Relaxed structures: RuAl(110) on Zr-ended CaZrO3(010) (orthorhombic perovskite structure)

The metal film is strained to fit the substrate, and the learned potential PET-MAD placed it. DFT then relaxed the substrate's upper half and the film's two nearest planes, with the rest of the film rigid.

The substrate's slab alone (24 Ca, 72 O and 24 Zr atoms), relaxed in r2SCAN+rVV10:
120
Lattice="0 5.7553 0 -16.6943 0 0 0 0 33.9235" pbc="T T F"
O -13.371 2.582 5.5
O -7.806 2.582 5.5
O -2.242 2.582 5.5
O -11.671 5.46 5.5
O -6.106 5.46 5.5
O -0.542 5.46 5.5
Ca -13.778 0.357 5.663
Ca -8.213 0.357 5.663
Ca -2.648 0.357 5.663
Ca -11.264 3.235 5.663
Ca -5.7 3.235 5.663
Ca -0.135 3.235 5.663
O -15.654 1.773 7.01
O -10.09 1.773 7.01
O -4.525 1.773 7.01
O -14.953 4.651 7.01
O -9.388 4.651 7.01
O -3.823 4.651 7.01
Zr -16.676 0.017 7.43
Zr -11.111 0.017 7.43
Zr -5.546 0.017 7.43
Zr -13.931 2.894 7.43
Zr -8.366 2.894 7.43
Zr -2.801 2.894 7.43
O -12.873 1.076 7.862
O -7.308 1.076 7.862
O -1.744 1.076 7.862
O -12.169 3.954 7.862
O -6.604 3.954 7.862
O -1.04 3.954 7.862
O -16.095 0.243 9.471
O -10.53 0.243 9.471
O -4.966 0.243 9.471
Ca -11.198 2.574 9.476
Ca -5.633 2.574 9.476
Ca -0.068 2.574 9.476
O -14.512 3.121 9.471
O -8.947 3.121 9.471
O -3.382 3.121 9.471
Ca -13.844 5.451 9.476
Ca -8.279 5.451 9.476
Ca -2.714 5.451 9.476
O -12.815 1.15 11
O -7.251 1.15 11
O -1.686 1.15 11
O -12.226 4.028 11
O -6.661 4.028 11
O -1.097 4.028 11
Zr -13.915 2.876 11.458
Zr -8.351 2.876 11.458
Zr -2.786 2.876 11.458
Zr -16.691 5.753 11.459
Zr -11.126 5.753 11.459
Zr -5.561 5.753 11.459
O -15.599 1.729 11.929
O -10.034 1.729 11.929
O -4.469 1.729 11.929
O -15.007 4.607 11.929
O -9.443 4.607 11.929
O -3.878 4.607 11.929
Ca -13.988 0.3 13.466
Ca -8.423 0.3 13.466
Ca -2.859 0.3 13.466
O -13.307 2.635 13.466
O -7.742 2.635 13.466
O -2.177 2.635 13.466
Ca -16.618 3.178 13.466
Ca -11.053 3.178 13.466
Ca -5.488 3.178 13.466
O -11.734 5.513 13.466
O -6.17 5.513 13.466
O -0.605 5.513 13.466
O -15.566 1.696 14.967
O -10.001 1.696 14.967
O -4.437 1.696 14.967
O -15.04 4.574 14.966
O -9.476 4.574 14.966
O -3.911 4.574 14.966
Zr -11.132 0.015 15.444
Zr -5.567 0.015 15.444
Zr -0.002 0.015 15.444
Zr -13.91 2.892 15.444
Zr -8.345 2.892 15.444
Zr -2.78 2.892 15.444
O -12.795 1.172 15.947
O -7.23 1.172 15.947
O -1.665 1.172 15.947
O -12.247 4.049 15.948
O -6.682 4.049 15.948
O -1.117 4.049 15.948
O -16.06 0.221 17.46
O -10.495 0.221 17.46
O -4.93 0.221 17.46
O -14.546 3.099 17.46
O -8.982 3.099 17.46
O -3.417 3.099 17.46
Ca -11.286 2.624 17.583
Ca -5.721 2.624 17.583
Ca -0.157 2.624 17.583
Ca -13.755 5.502 17.583
Ca -8.19 5.502 17.583
Ca -2.625 5.502 17.583
O -12.711 1.303 19.013
O -7.146 1.303 19.013
O -1.581 1.303 19.013
O -12.33 4.181 19.013
O -6.766 4.181 19.013
O -1.201 4.181 19.013
Zr -14.04 2.866 19.369
Zr -8.476 2.866 19.369
Zr -2.911 2.866 19.369
Zr -16.565 5.743 19.369
Zr -11.001 5.743 19.369
Zr -5.436 5.743 19.369
O -15.621 1.756 19.832
O -10.056 1.756 19.832
O -4.491 1.756 19.832
O -14.985 4.634 19.832
O -9.42 4.634 19.832
O -3.855 4.634 19.832

The strained film alone (32 Al and 32 Ru atoms), relaxed in r2SCAN+rVV10:
64
Lattice="0 5.7553 0 -16.6943 0 0 0 0 33.9235" pbc="T T F"
Al -15.299 0.652 22.027
Al -11.126 0.652 22.027
Al -6.952 0.652 22.027
Al -2.779 0.652 22.027
Ru -13.213 2.091 22.039
Ru -9.039 2.091 22.039
Ru -4.865 2.091 22.039
Ru -0.692 2.091 22.039
Al -15.299 3.53 22.027
Al -11.126 3.53 22.027
Al -6.952 3.53 22.027
Al -2.779 3.53 22.027
Ru -13.213 4.968 22.039
Ru -9.039 4.968 22.039
Ru -4.865 4.968 22.039
Ru -0.692 4.968 22.039
Al -13.213 0.652 24.173
Al -9.039 0.652 24.173
Al -4.865 0.652 24.173
Al -0.692 0.652 24.173
Ru -15.299 2.09 24.167
Ru -11.126 2.09 24.167
Ru -6.952 2.09 24.167
Ru -2.779 2.09 24.167
Al -13.213 3.529 24.173
Al -9.039 3.529 24.173
Al -4.865 3.529 24.173
Al -0.692 3.529 24.173
Ru -15.299 4.968 24.167
Ru -11.126 4.968 24.167
Ru -6.952 4.968 24.167
Ru -2.779 4.968 24.167
Al -15.3 0.651 26.287
Al -11.126 0.651 26.287
Al -6.953 0.651 26.287
Al -2.779 0.651 26.287
Ru -13.213 2.09 26.287
Ru -9.039 2.09 26.287
Ru -4.866 2.09 26.287
Ru -0.692 2.09 26.287
Al -15.3 3.529 26.287
Al -11.126 3.529 26.287
Al -6.953 3.529 26.287
Al -2.779 3.529 26.287
Ru -13.213 4.968 26.287
Ru -9.039 4.968 26.287
Ru -4.866 4.968 26.287
Ru -0.692 4.968 26.287
Al -13.213 0.651 28.392
Al -9.039 0.651 28.392
Al -4.866 0.651 28.392
Al -0.692 0.651 28.392
Ru -15.3 2.09 28.392
Ru -11.126 2.09 28.392
Ru -6.953 2.09 28.392
Ru -2.779 2.09 28.392
Al -13.213 3.529 28.392
Al -9.039 3.529 28.392
Al -4.866 3.529 28.392
Al -0.692 3.529 28.392
Ru -15.3 4.968 28.392
Ru -11.126 4.968 28.392
Ru -6.953 4.968 28.392
Ru -2.779 4.968 28.392
